Relaxed surfaces of SrSeO4 (Ia-3d)

Miller indices refer to the conventional cell with roughly a = 12.9 Å. A slab's termination, or an adsorbate's site, needn't be the most stable one. Unless it was free, the lattice is the bulk crystal's, which may come from another functional.

A (100) slab (144 O, 36 Se and 36 Sr atoms), relaxed in PBEsol with the first 76 atoms held:
216
Lattice="13.0466 0 0 0 13.0466 0 0 0 37.0289" pbc="T T F"
Sr 0 3.262 15.253
Se 6.523 3.262 15.253
Se 0 9.785 15.253
Sr 6.523 9.785 15.253
O 12.445 0.777 15.838
O 0.601 5.746 15.838
O 7.125 7.301 15.838
O 5.922 12.269 15.838
O 3.863 1.045 16.106
O 9.184 5.478 16.106
O 2.66 7.569 16.106
O 10.386 12.001 16.106
O 7.569 2.484 16.282
O 5.478 4.039 16.282
O 12.001 9.008 16.282
O 1.045 10.562 16.282
Sr 1.631 0 16.884
Se 4.892 0 16.884
Sr 8.154 0 16.884
Se 11.416 0 16.884
Se 1.631 6.523 16.884
Sr 4.892 6.523 16.884
Se 8.154 6.523 16.884
Sr 11.416 6.523 16.884
O 1.045 2.484 17.485
O 12.001 4.039 17.485
O 5.478 9.008 17.485
O 7.569 10.562 17.485
O 10.386 1.045 17.661
O 2.66 5.478 17.661
O 9.184 7.569 17.661
O 3.863 12.001 17.661
O 5.922 0.777 17.929
O 7.125 5.746 17.929
O 0.601 7.301 17.929
O 12.445 12.269 17.929
Se 0 3.262 18.514
Sr 6.523 3.262 18.514
Sr 0 9.785 18.514
Se 6.523 9.785 18.514
O 4.039 2.66 19.1
O 9.008 3.863 19.1
O 2.484 9.184 19.1
O 10.562 10.386 19.1
O 2.216 0.601 19.368
O 10.83 5.922 19.368
O 4.307 7.125 19.368
O 8.74 12.445 19.368
O 12.269 2.216 19.544
O 0.777 4.307 19.544
O 7.301 8.74 19.544
O 5.746 10.83 19.544
Se 3.262 1.631 20.145
Sr 9.785 1.631 20.145
Sr 3.262 4.892 20.145
Se 9.785 4.892 20.145
Se 3.262 8.154 20.145
Sr 9.785 8.154 20.145
Sr 3.262 11.416 20.145
Se 9.785 11.416 20.145
O 7.301 2.216 20.747
O 5.746 4.307 20.747
O 12.269 8.74 20.747
O 0.777 10.83 20.747
O 4.307 0.601 20.923
O 8.74 5.922 20.923
O 2.216 7.125 20.923
O 10.83 12.445 20.923
O 2.484 2.66 21.191
O 10.562 3.863 21.191
O 4.039 9.184 21.191
O 9.008 10.386 21.191
Sr 0 3.262 21.776
Se 6.523 3.262 21.776
Se 0 9.785 21.776
Sr 6.523 9.785 21.776
O 12.13 8.755 7.884
O 0.916 10.815 7.884
Se 0 9.785 8.731
Sr 6.523 9.785 8.874
O 9.206 0.846 9.081
O 3.841 5.677 9.081
O 0.889 0.922 9.289
O 12.158 5.601 9.289
O 5.931 7.497 9.256
O 7.116 12.073 9.256
O 10.129 7.476 9.585
O 2.918 12.094 9.585
O 0.965 8.855 9.836
O 12.082 10.715 9.836
Se 8.151 0.098 10.071
Se 4.896 6.425 10.071
Sr 11.682 0.224 10.208
Sr 1.365 6.299 10.208
Se 1.848 0.08 10.314
Se 11.199 6.443 10.314
O 6.997 1.139 10.744
O 6.05 5.384 10.744
Sr 8.121 6.839 10.682
Sr 4.926 12.731 10.682
O 7.675 9.219 10.955
O 5.372 10.351 10.955
O 11.941 2.487 11.092
O 1.105 4.036 11.092
O 2.925 1.087 11.166
O 10.121 5.437 11.166
O 4.026 7.252 11.194
O 9.02 12.318 11.194
O 12.24 7.177 11.387
O 0.806 12.393 11.387
Sr 0 9.785 11.879
Se 0 3.262 12.014
Sr 6.523 3.262 12.049
Se 6.523 9.785 12.029
O 8.947 2.605 12.53
O 4.1 3.918 12.53
O 10.503 9.203 12.593
O 2.543 10.367 12.593
O 10.852 0.602 12.857
O 2.195 5.921 12.857
O 8.658 7.199 13.004
O 5.891 8.619 13.002
O 7.156 10.951 13.002
O 4.389 12.371 13.004
O 0.774 2.212 13.078
O 12.273 4.312 13.078
Sr 3.177 1.629 13.579
Se 9.767 1.615 13.592
Se 3.279 4.909 13.592
Sr 9.87 4.894 13.579
Sr 3.173 8.101 13.612
Sr 9.874 11.469 13.612
Se 9.767 8.222 13.705
Se 3.279 11.348 13.705
O 5.749 2.221 14.205
O 7.297 4.302 14.205
O 0.774 8.739 14.225
O 12.273 10.831 14.225
O 8.715 0.58 14.366
O 4.332 5.943 14.366
O 10.81 7.183 14.455
O 2.237 12.387 14.455
O 10.499 2.663 14.646
O 2.547 3.86 14.646
O 8.999 9.297 14.717
O 4.048 10.273 14.717
O 0.58 0.8 22.42
O 12.466 5.724 22.42
O 5.973 7.295 22.395
O 7.074 12.275 22.395
O 10.379 7.547 22.626
O 2.668 12.023 22.626
O 9.172 1.012 22.651
O 3.875 5.511 22.651
O 5.492 2.482 22.827
O 7.555 4.041 22.827
O 1.058 9.005 22.791
O 11.989 10.565 22.791
Se 11.421 6.533 23.424
Se 4.895 6.565 23.427
Se 1.625 13.037 23.424
Se 8.152 13.005 23.427
Sr 4.876 0.02 23.507
Sr 11.407 0.068 23.47
Sr 1.64 6.455 23.47
Sr 8.171 6.504 23.507
O 11.854 2.668 23.894
O 1.193 3.856 23.894
O 3.892 7.683 24.137
O 7.553 8.978 24.09
O 5.494 10.592 24.09
O 9.155 11.887 24.137
O 2.659 1.015 24.228
O 10.388 5.508 24.228
O 7.177 0.764 24.511
O 5.87 5.759 24.511
O 12.427 7.345 24.458
O 0.62 12.225 24.458
Se 0 3.262 24.91
Sr 6.523 3.262 25.007
Sr 0 9.785 24.996
Se 6.523 9.785 25.094
O 10.44 0.684 25.756
O 0.505 2.016 25.843
O 12.542 4.508 25.843
O 2.606 5.84 25.756
O 10.285 8.976 25.911
O 2.762 10.594 25.911
O 8.575 6.831 26.053
O 4.472 12.739 26.053
O 8.633 2.775 26.18
O 4.413 3.748 26.18
O 5.724 8.769 26.156
O 7.322 10.8 26.156
Sr 3.222 8.219 26.626
Sr 9.824 11.351 26.626
Sr 2.693 1.772 26.656
Sr 10.354 4.751 26.656
Se 9.618 1.588 26.893
Se 3.429 4.935 26.893
Se 9.55 7.886 26.918
Se 3.497 11.684 26.918
O 0.763 8.684 27.015
O 12.284 10.886 27.015
O 8.779 0.443 27.736
O 4.267 6.08 27.736
O 10.552 6.893 27.75
O 2.494 12.677 27.75
O 10.64 2.514 27.785
O 2.407 4.009 27.785
O 8.632 8.834 27.955
O 4.414 10.736 27.955
Se 0 9.785 28.117
Sr 6.523 9.785 28.235
O 11.835 9.118 28.96
O 1.211 10.452 28.96

A (310) slab (144 O, 36 Se and 36 Sr atoms), relaxed in PBEsol with the first 86 atoms held:
216
Lattice="13.0466 0 0 -6.5233 20.6286 0 0 0 28.8086" pbc="T T F"
O 2.216 19.493 12.017
O 3.863 0.624 12.135
O -0.777 4.256 12.112
O -3.863 14.403 12.056
O 2.484 5.959 12.211
O -0.777 11.106 12.191
O 12.445 0.286 12.305
O 7.125 16.217 12.378
O 7.301 5.397 12.492
O 4.039 10.544 12.472
O 2.66 15.878 12.548
O 10.386 2.1 12.627
O 7.301 12.247 12.571
O -2.216 17.638 12.666
Se 3.262 4.641 12.857
Sr 9.785 4.641 12.857
O 5.478 7.435 12.889
Se 0 9.799 12.857
Sr 6.523 9.799 12.857
O 5.922 2.269 12.966
O 2.484 12.528 13.133
O -4.307 19.113 13.158
O -1.045 8.576 13.269
Sr 1.631 1.031 13.373
Se 4.892 1.031 13.373
Sr 8.154 1.031 13.373
Se 11.416 1.031 13.373
O 5.478 14.115 13.477
O 2.216 3.578 13.588
O 9.008 10.164 13.613
O -0.601 20.422 13.78
Sr 0 12.893 13.889
Se 6.523 12.893 13.889
O -1.045 15.256 13.857
Se -3.262 18.05 13.889
Sr 3.262 18.05 13.889
O 4.307 5.053 14.08
O 3.863 20.592 14.119
O 9.184 6.813 14.198
O 0.777 10.445 14.174
O -2.484 12.147 14.274
O 0.777 17.294 14.254
O 12.445 1.777 14.441
O 0.601 6.474 14.368
O -4.039 16.733 14.535
O 3.863 1.438 14.61
O 5.746 11.586 14.555
O 5.746 18.435 14.634
O 8.74 3.198 14.729
O 2.66 8.288 14.69
Se -3.262 10.83 14.92
Sr 3.262 10.83 14.92
Se 0 15.987 14.92
Sr 6.523 15.987 14.92
O 7.125 8.458 15.029
O 7.569 13.624 14.952
O 10.83 4.673 15.221
O -2.484 18.716 15.196
O 1.045 14.765 15.332
Sr -1.631 7.22 15.436
Se 1.631 7.22 15.436
Sr 4.892 7.22 15.436
Se 8.154 7.22 15.436
O -5.478 20.304 15.539
O -2.216 9.767 15.651
O 4.039 16.352 15.676
O 7.125 5.982 15.843
O 7.569 0.816 15.92
Sr 3.262 3.61 15.951
Se 9.785 3.61 15.951
Sr 0 19.081 15.951
Se 6.523 19.081 15.951
O 8.74 11.242 16.142
O 2.66 6.152 16.182
O -0.777 16.633 16.237
O 5.746 2.854 16.317
O 3.863 13.002 16.261
O 2.484 18.336 16.337
O -0.601 12.663 16.43
O 0.601 7.966 16.504
O 10.562 2.293 16.598
O 7.301 17.774 16.618
O 0.777 3.995 16.697
O 9.184 7.627 16.673
O 4.307 9.387 16.792
O -2.66 14.477 16.753
O 5.041 18.82 6.772
Se 6.094 20.041 6.92
O 11.875 0.692 7.764
O 10.041 9.081 7.83
O 5.704 8.315 8.005
O 7.72 0.29 8.348
O 3.902 10.373 8.329
O -5.837 19.158 8.533
O -1.393 11.161 8.654
Se -2.481 12.842 8.75
O -1.334 16.399 8.84
Sr 0.57 18.053 8.868
O 8.486 6.12 8.996
O 5.654 1.974 9.134
Sr 7.935 8.43 9.051
Se 4.881 9.288 9.07
Se -2.126 9.649 9.089
O -4.75 19.821 9.073
Sr 9.752 1.789 9.211
O 9.098 12.242 9.159
O -1.784 17.598 9.197
O -0.816 8.733 9.449
Sr 1.63 9.603 9.416
Se 6.647 0.73 9.537
Se 9.785 5.211 9.525
O 1.434 7.283 9.537
O 2.764 18.342 9.552
O 11.909 2.759 9.839
Sr 3.248 6.005 9.879
Sr -0.12 0.431 9.974
O 0.766 4.713 9.99
O 3.835 8.361 9.998
O 2.577 15.185 10.001
O -0.692 19.977 9.961
O 6.072 9.905 10.068
O -1.841 13.398 10.185
O 7.157 14.751 10.198
O 8.952 3.871 10.343
O 4.044 20.5 10.327
O 9.881 9.819 10.367
O 5.768 6.117 10.503
O -3.905 16.598 10.596
O 2.15 11.52 10.683
Sr -3.093 19.008 10.74
O 7.632 1.351 10.76
Se -0.027 3.538 10.828
O 10.454 6.048 10.849
Sr 6.391 3.658 10.914
O 0.587 16.78 10.926
Se 3.367 19.085 10.877
O 1.029 2.305 11.215
O 4.398 12.861 11.162
Sr 4.881 15.156 11.21
Sr -0.053 6.835 11.342
Se 1.628 15.509 11.302
Se 8.136 15.472 11.301
Sr -1.639 15.582 11.402
O 4.027 3.98 11.536
O 7.626 7.907 11.469
O 4.486 18.113 11.599
O 0.574 14.305 11.717
Se 6.543 6.719 11.847
O 1.036 9.076 11.791
Sr -3.36 11.939 11.807
Se 3.267 11.876 11.818
Se 6.504 1.533 16.962
Sr -3.163 16.941 17.001
Se 3.256 17.004 16.991
O 5.487 19.804 17.018
O 5.949 14.575 17.091
O 2.037 10.767 17.21
O 5.42 0.345 17.339
O 9.02 4.271 17.273
Sr 8.162 13.298 17.407
Sr 0.053 1.416 17.466
Se -1.613 13.408 17.507
Se 4.895 13.371 17.506
O -1.029 5.946 17.593
Sr 1.643 13.724 17.599
O 2.125 16.019 17.646
Sr 6.655 4.593 17.895
Se 3.156 9.795 17.932
O 5.937 12.1 17.882
O 2.592 2.203 17.96
Se 0.027 4.713 17.98
O 5.414 6.9 18.048
Sr 9.616 9.872 18.068
O 4.373 17.36 18.126
O -2.619 12.282 18.213
O 7.279 2.134 18.306
O -3.357 19.061 18.442
O 4.095 4.381 18.465
O 2.479 8.38 18.482
O -0.633 14.129 18.611
O -4.682 15.482 18.623
O 0.452 18.975 18.74
O -0.766 3.538 18.818
Sr 0.12 7.82 18.835
O 7.215 8.903 18.848
O 3.946 13.695 18.807
O 2.688 20.519 18.811
Sr 9.799 2.247 18.929
O 1.137 5.493 18.969
O 11.612 0.968 19.271
Se 3.261 3.04 19.284
Se 6.399 7.522 19.272
O 3.759 10.538 19.257
Sr 4.893 19.277 19.393
O -5.707 20.147 19.36
Sr 3.295 6.462 19.598
O 8.308 11.282 19.612
O -2.575 16.638 19.65
O 7.393 6.278 19.675
O -1.773 9.059 19.735
Se -4.397 19.231 19.72
Se 1.643 19.591 19.738
O 4.561 2.131 19.813
Sr -1.411 20.45 19.757
Sr 5.953 10.827 19.941
O 7.858 12.481 19.969
Se -4.042 16.038 20.058
O -5.131 17.719 20.155
O -0.687 9.722 20.276
O 5.327 7.961 20.461
O 2.622 18.507 20.48
O 0.819 20.565 20.803
O 1.171 7.559 21.045
O -3.518 19.799 20.979
Se 0.429 8.839 21.888
O 1.482 10.06 22.036

A (310) slab (144 O, 36 Se and 36 Sr atoms), relaxed in PBEsol with the first 86 atoms held:
216
Lattice="13.0466 0 0 -6.5233 20.6286 0 0 0 28.8086" pbc="T T F"
O 2.216 19.493 12.017
O 3.863 0.624 12.135
O -0.777 4.256 12.112
O -3.863 14.403 12.056
O 2.484 5.959 12.211
O -0.777 11.106 12.191
O 12.445 0.286 12.305
O 7.125 16.217 12.378
O 7.301 5.397 12.492
O 4.039 10.544 12.472
O 2.66 15.878 12.548
O 10.386 2.1 12.627
O 7.301 12.247 12.571
O -2.216 17.638 12.666
Se 3.262 4.641 12.857
Sr 9.785 4.641 12.857
O 5.478 7.435 12.889
Se 0 9.799 12.857
Sr 6.523 9.799 12.857
O 5.922 2.269 12.966
O 2.484 12.528 13.133
O -4.307 19.113 13.158
O -1.045 8.576 13.269
Sr 1.631 1.031 13.373
Se 4.892 1.031 13.373
Sr 8.154 1.031 13.373
Se 11.416 1.031 13.373
O 5.478 14.115 13.477
O 2.216 3.578 13.588
O 9.008 10.164 13.613
O -0.601 20.422 13.78
Sr 0 12.893 13.889
Se 6.523 12.893 13.889
O -1.045 15.256 13.857
Se -3.262 18.05 13.889
Sr 3.262 18.05 13.889
O 4.307 5.053 14.08
O 3.863 20.592 14.119
O 9.184 6.813 14.198
O 0.777 10.445 14.174
O -2.484 12.147 14.274
O 0.777 17.294 14.254
O 12.445 1.777 14.441
O 0.601 6.474 14.368
O -4.039 16.733 14.535
O 3.863 1.438 14.61
O 5.746 11.586 14.555
O 5.746 18.435 14.634
O 8.74 3.198 14.729
O 2.66 8.288 14.69
Se -3.262 10.83 14.92
Sr 3.262 10.83 14.92
Se 0 15.987 14.92
Sr 6.523 15.987 14.92
O 7.125 8.458 15.029
O 7.569 13.624 14.952
O 10.83 4.673 15.221
O -2.484 18.716 15.196
O 1.045 14.765 15.332
Sr -1.631 7.22 15.436
Se 1.631 7.22 15.436
Sr 4.892 7.22 15.436
Se 8.154 7.22 15.436
O -5.478 20.304 15.539
O -2.216 9.767 15.651
O 4.039 16.352 15.676
O 7.125 5.982 15.843
O 7.569 0.816 15.92
Sr 3.262 3.61 15.951
Se 9.785 3.61 15.951
Sr 0 19.081 15.951
Se 6.523 19.081 15.951
O 8.74 11.242 16.142
O 2.66 6.152 16.182
O -0.777 16.633 16.237
O 5.746 2.854 16.317
O 3.863 13.002 16.261
O 2.484 18.336 16.337
O -0.601 12.663 16.43
O 0.601 7.966 16.504
O 10.562 2.293 16.598
O 7.301 17.774 16.618
O 0.777 3.995 16.697
O 9.184 7.627 16.673
O 4.307 9.387 16.792
O -2.66 14.477 16.753
O 5.081 18.835 6.737
Se 6.12 20.065 6.905
O 11.881 0.697 7.757
O 10.062 9.092 7.819
O 5.763 8.397 7.974
O 7.719 0.292 8.344
O 3.943 10.432 8.358
O -5.814 19.183 8.519
O -1.396 11.193 8.631
Se -2.498 12.858 8.749
O -1.343 16.382 8.822
Sr 0.572 18.042 8.873
O 8.49 6.126 8.992
O 5.649 1.967 9.135
Sr 7.967 8.446 9.062
Se 4.925 9.327 9.064
Se -2.103 9.671 9.072
O -4.735 19.853 9.071
Sr 9.75 1.792 9.211
O 9.09 12.242 9.166
O -1.784 17.575 9.206
O -0.784 8.767 9.427
Sr 1.675 9.586 9.425
Se 6.646 0.726 9.533
Se 9.785 5.213 9.524
O 1.419 7.272 9.547
O 2.763 18.345 9.549
O 11.907 2.756 9.841
Sr 3.25 6.02 9.886
O 3.875 8.36 9.943
Sr -0.123 0.428 9.974
O 0.766 4.709 9.99
O 2.576 15.19 10
O -0.691 19.969 9.953
O 6.103 9.913 10.096
O -1.85 13.406 10.184
O 7.158 14.755 10.196
O 8.949 3.874 10.341
O 4.042 20.502 10.325
O 9.908 9.827 10.357
O 5.771 6.118 10.502
O -3.904 16.602 10.598
O 2.144 11.519 10.687
Sr -3.085 19.012 10.743
O 7.63 1.346 10.759
Se -0.027 3.536 10.829
O 10.454 6.05 10.848
Sr 6.389 3.657 10.914
O 0.587 16.782 10.932
Se 3.366 19.087 10.875
O 1.027 2.302 11.217
O 4.395 12.861 11.16
Sr 4.882 15.154 11.21
Sr -0.064 6.832 11.344
Se 1.628 15.509 11.303
Se 8.137 15.473 11.302
Sr -1.637 15.584 11.401
O 4.027 3.982 11.535
O 7.633 7.904 11.475
O 4.486 18.114 11.596
O 0.575 14.305 11.716
Se 6.545 6.719 11.847
O 1.036 9.073 11.793
Sr -3.359 11.939 11.804
Se 3.266 11.876 11.818
Se 6.502 1.532 16.962
Sr -3.164 16.941 17.004
Se 3.257 17.004 16.991
O 5.487 19.807 17.016
O 5.948 14.575 17.092
O 2.037 10.766 17.213
O 5.414 0.347 17.333
O 9.02 4.27 17.273
Sr 8.161 13.296 17.408
Sr 0.064 1.419 17.465
Se -1.614 13.407 17.507
Se 4.895 13.371 17.506
O -1.027 5.949 17.591
Sr 1.641 13.726 17.599
O 2.128 16.019 17.648
Sr 6.657 4.594 17.895
Se 3.157 9.793 17.933
O 5.937 12.098 17.877
O 2.592 2.202 17.96
Se 0.027 4.715 17.98
O 5.417 6.905 18.05
Sr 9.608 9.868 18.066
O 4.379 17.361 18.122
O -2.619 12.278 18.21
O 7.275 2.133 18.306
O 4.098 4.378 18.468
O 2.482 8.378 18.484
O -3.385 19.053 18.451
O -0.635 14.125 18.613
O -4.673 15.474 18.625
O 0.42 18.967 18.713
O -0.766 3.542 18.819
Sr 0.123 7.823 18.834
O 3.947 13.69 18.809
Sr 9.797 2.231 18.923
O 7.214 8.911 18.855
O 2.649 20.52 18.866
O 1.14 5.495 18.968
O 11.628 0.98 19.261
Se 3.262 3.038 19.285
Se 6.401 7.526 19.275
O 3.76 10.535 19.259
Sr 4.849 19.294 19.384
O -5.74 20.113 19.381
Sr 3.296 6.459 19.597
O 8.307 11.305 19.603
O -2.567 16.638 19.642
O 7.398 6.284 19.674
O -1.788 9.027 19.738
Se -4.42 19.209 19.737
Se 1.599 19.553 19.744
Sr -1.444 20.434 19.747
O 4.557 2.125 19.817
Sr 5.951 10.838 19.936
O 7.867 12.498 19.987
Se -4.025 16.022 20.06
O -5.127 17.687 20.178
O -0.709 9.697 20.289
O 5.327 7.96 20.465
O 2.58 18.448 20.45
O 0.76 20.483 20.834
O -3.538 19.788 20.989
O 1.166 7.555 21.051
Se 0.404 8.815 21.903
O 1.443 10.045 22.072

A (210) slab (192 O, 48 Se and 48 Sr atoms), relaxed in PBEsol with the first 116 atoms held:
288
Lattice="13.0466 0 0 0 29.1732 0 0 0 27.0693" pbc="T T F"
Se 0 8.752 11.417
Sr 6.523 8.752 11.417
Sr 0 23.339 11.417
Se 6.523 23.339 11.417
O 8.74 0.426 11.573
O 3.863 4.08 11.559
O 10.83 15.013 11.573
O 2.66 18.667 11.559
O 9.008 7.959 11.693
O 7.569 11.096 11.72
O 10.562 22.546 11.693
O 12.001 25.683 11.72
O 12.445 4.2 11.918
O 0.777 7.364 11.892
O 7.125 18.787 11.918
O 5.746 21.95 11.892
Sr 1.631 2.917 12.146
Se 4.892 2.917 12.146
Sr 8.154 2.917 12.146
Se 11.416 2.917 12.146
Sr 3.262 6.564 12.146
Se 9.785 6.564 12.146
Sr 3.262 13.857 12.146
Se 9.785 13.857 12.146
Se 1.631 17.504 12.146
Sr 4.892 17.504 12.146
Se 8.154 17.504 12.146
Sr 11.416 17.504 12.146
Sr 3.262 21.151 12.146
Se 9.785 21.151 12.146
Sr 3.262 28.444 12.146
Se 9.785 28.444 12.146
O 12.445 1.635 12.374
O 5.746 13.058 12.401
O 7.125 16.221 12.374
O 0.777 27.644 12.401
O 12.001 9.325 12.573
O 10.562 12.462 12.6
O 7.569 23.912 12.573
O 9.008 27.048 12.6
O 3.863 1.754 12.734
O 8.74 5.408 12.719
O 2.66 16.341 12.734
O 10.83 19.995 12.719
Sr 0 11.669 12.876
Se 6.523 11.669 12.876
O 0.777 14.133 12.939
Se 0 26.256 12.876
Sr 6.523 26.256 12.876
O 5.746 28.72 12.939
O 5.478 10.401 13.111
O 1.045 24.987 13.111
O 5.922 3.505 13.309
O 0.601 18.091 13.309
O 10.386 3.145 13.429
O 10.83 6.799 13.415
O 9.184 17.732 13.429
O 8.74 21.386 13.415
O 9.008 14.332 13.535
O 10.562 28.918 13.535
O 2.484 11.924 13.675
O 4.039 26.511 13.675
O 2.216 4.87 13.795
O 2.66 8.524 13.781
O 4.307 19.457 13.795
O 3.863 23.111 13.781
O 7.125 8.165 13.901
O 12.445 22.751 13.901
O 7.569 1.268 14.099
O 12.001 15.855 14.099
Sr 0 0 14.334
Se 6.523 0 14.334
O 7.301 12.123 14.271
Se 0 14.587 14.334
Sr 6.523 14.587 14.334
O 12.269 26.709 14.271
O 4.307 6.261 14.491
O 9.184 9.915 14.476
O 2.216 20.848 14.491
O 10.386 24.501 14.476
O 1.045 2.344 14.637
O 4.039 13.794 14.61
O 5.478 16.931 14.637
O 2.484 28.381 14.61
O 0.601 10.035 14.836
O 12.269 13.198 14.809
O 5.922 24.621 14.836
O 7.301 27.785 14.809
Se 3.262 5.105 15.064
Sr 9.785 5.105 15.064
Se 1.631 8.752 15.064
Sr 4.892 8.752 15.064
Se 8.154 8.752 15.064
Sr 11.416 8.752 15.064
Se 3.262 12.399 15.064
Sr 9.785 12.399 15.064
Se 3.262 19.692 15.064
Sr 9.785 19.692 15.064
Sr 1.631 23.339 15.064
Se 4.892 23.339 15.064
Sr 8.154 23.339 15.064
Se 11.416 23.339 15.064
Se 3.262 26.985 15.064
Sr 9.785 26.985 15.064
O 12.269 4.306 15.318
O 0.601 7.469 15.292
O 7.301 18.892 15.318
O 5.922 22.056 15.292
O 5.478 0.573 15.49
O 4.039 3.71 15.517
O 1.045 15.16 15.49
O 2.484 18.297 15.517
O 4.307 11.243 15.637
O 2.216 25.829 15.637
O 9.184 7.589 15.651
O 10.386 22.176 15.651
O 6.906 17.692 7.048
O 11.718 10.79 7.599
O 3.723 7.238 7.656
O 2.822 21.7 7.679
O 7.305 25.866 7.706
O 5.03 15.85 7.861
O 2.554 25 7.855
O 3.753 27.718 7.932
O 8.228 2.18 7.95
O 12.4 4.307 8.033
O 3.435 10.899 8.1
Se 0.21 2.871 8.309
Se 6.494 16.817 8.331
O 5.061 0.82 8.416
O 10.029 12.903 8.353
O 11.695 16.432 8.386
O 0.718 27.034 8.408
O 12.131 1.635 8.496
O 2.677 14.595 8.483
O 9.33 27.598 8.543
Sr 5.876 2.989 8.616
Sr 0.562 17.606 8.617
O 5.275 12.873 8.722
O 7.517 15.595 8.71
O 5.532 5.419 8.784
O 1.498 8.238 8.812
Sr 1.085 10.568 8.75
Se 10.87 11.538 8.8
O 0.918 20.019 8.754
O 4.882 23.048 8.793
O 3 17.267 8.88
Sr 4.812 25.589 8.899
Se 8.386 26.248 8.871
Se 3.645 15.775 8.998
O 9.626 25.064 8.956
Se 1.588 25.731 8.956
Se 2.946 7.418 9.051
Se 3.575 22.059 9.06
Se 4.134 28.803 9.1
Sr 10.041 0.806 9.23
O 7.952 1.968 9.222
Sr 9.904 15.336 9.197
O 9.598 10.52 9.28
Se 4.364 11.599 9.264
O 7.483 7.243 9.414
Sr 9.809 8.102 9.378
O 11.977 21.75 9.431
Sr 9.749 22.739 9.384
O 0.314 24.705 9.438
Sr 11.636 26.536 9.403
Sr 7.534 12.199 9.476
O 6.06 17.756 9.622
O 0.893 3.21 9.847
O 2.42 5.98 9.789
O 5.57 10.578 9.843
O 4.233 20.668 9.814
O 2.879 0.345 9.928
Se 6.615 5.889 9.919
Se 12.901 20.446 9.925
Sr 13.022 5.678 9.952
O 12.152 8.417 10.046
O 11.984 11.834 9.985
O 7.608 4.582 10.148
Sr 6.597 20.346 10.082
O 7.404 22.878 10.071
O 11.974 19.085 10.169
O 3.807 8.157 10.288
O 2.622 22.688 10.292
O 2.54 26.103 10.264
O 7.61 26.339 10.304
O 4.95 27.913 10.278
O 3.289 12.063 10.452
O 4.296 15.517 10.503
O 10.553 6.116 10.74
O 9.031 20.677 10.736
O 10.414 2.707 10.848
O 9.142 17.295 10.832
O 8.724 13.671 10.894
O 10.896 28.272 10.922
O 5.874 2.324 10.958
O 0.652 16.858 10.971
O 1.021 10.036 11.151
O 5.477 24.591 11.174
O 5.889 6.376 11.338
O 0.591 20.933 11.335
Se 13.028 2.912 15.779
Se 6.543 17.493 15.784
O 11.994 1.631 15.984
Sr 6.746 2.827 15.999
O 7.604 16.244 15.991
Sr 12.93 17.508 15.953
O 12.419 19.949 15.999
O 7.248 5.248 16.08
O 7.16 9.35 16.224
O 12.41 23.963 16.228
O 2.147 12.561 16.278
O 4.362 27.134 16.292
O 2.624 8.932 16.358
O 3.887 23.53 16.361
O 2.473 5.546 16.464
O 4.036 20.153 16.461
O 9.224 0.076 16.679
O 9.187 3.273 16.651
O 8.89 25.338 16.651
O 10.461 17.996 16.765
O 8.132 12.848 16.947
O 5.52 14.509 16.883
O 5.353 6.98 17.012
O 10.559 14.665 16.955
O 1.155 21.771 17.024
O 0.865 28.876 16.995
O 0.805 3.308 17.175
Sr 0.035 5.966 17.212
O 10.229 11.27 17.241
O 5.694 17.909 17.16
Sr 6.468 20.496 17.201
Se 6.371 5.737 17.412
O 12.098 8.384 17.369
O 8.921 20.029 17.419
Se 0.187 20.469 17.356
O 7.333 22.892 17.429
O 10.671 5.288 17.477
O 10.733 27.017 17.553
Sr 3.179 3.52 17.782
Sr 1.469 14.275 17.814
Sr 3.333 18.141 17.832
O 1.07 19.133 17.849
Sr 5.126 28.792 17.76
O 7.052 1.256 17.896
O 5.524 4.358 17.877
O 4.894 9.43 17.894
Sr 3.104 10.773 17.948
O 12.755 16.062 17.853
Se 8.278 0.102 18.04
O 3.031 1.117 18.034
Se 9.954 3.86 18.046
Sr 3.365 25.31 18.024
Se 8.985 11.963 18.107
Se 9.605 18.626 18.083
Se 9.567 25.898 18.11
Sr 11.508 0.458 18.177
O 3.48 15.781 18.217
O 7.39 27.879 18.231
Se 4.715 14.596 18.304
Se 11.492 14.998 18.29
Sr 8.25 15.157 18.286
Se 1.835 29.109 18.313
O 11.191 2.842 18.464
O 8.325 17.647 18.454
O 12.222 20.993 18.541
O 7.31 6.319 18.624
Sr 6.932 8.762 18.56
O 0.892 10.033 18.627
O 3.777 13.241 18.616
Sr 12.451 23.438 18.615
O 1.441 24.385 18.736
O 2.81 27.8 18.661
O 8.089 10.771 18.814
O 12.383 13.694 18.794
O 5.552 24.541 18.756
O 10.386 24.611 18.812
Se 12.855 8.772 18.861
Se 6.59 23.229 18.924
O 0.671 7.346 19.143
O 5.703 21.816 19.175
O 9.275 0.38 19.313
O 8.914 4.091 19.256
O 9.379 13.057 19.263
O 10.516 15.703 19.396
O 10.535 18.939 19.369
O 0.824 0.385 19.522
O 5.794 14.959 19.48
